Relaxed surfaces of PbO (P4/nmm)

Miller indices refer to the conventional cell with roughly a = 4.0 Å, c = 5.1 Å. A slab's termination, or an adsorbate's site, needn't be the most stable one. Unless it was free, the lattice is the bulk crystal's, which may come from another functional.

A (001) slab (6 O and 6 Pb atoms), relaxed in r2SCAN:
12
Lattice="3.9872 0 0 0 3.9872 0 0 0 27.4623" pbc="T T F"
Pb 1.994 0 7.209
O 0 0 8.399
O 1.994 1.994 8.399
Pb 0 1.994 9.588
Pb 1.994 0 12.543
O 0 0 13.731
O 1.994 1.994 13.731
Pb 0 1.994 14.919
Pb 1.994 0 17.874
O 0 0 19.063
O 1.994 1.994 19.063
Pb 0 1.994 20.254
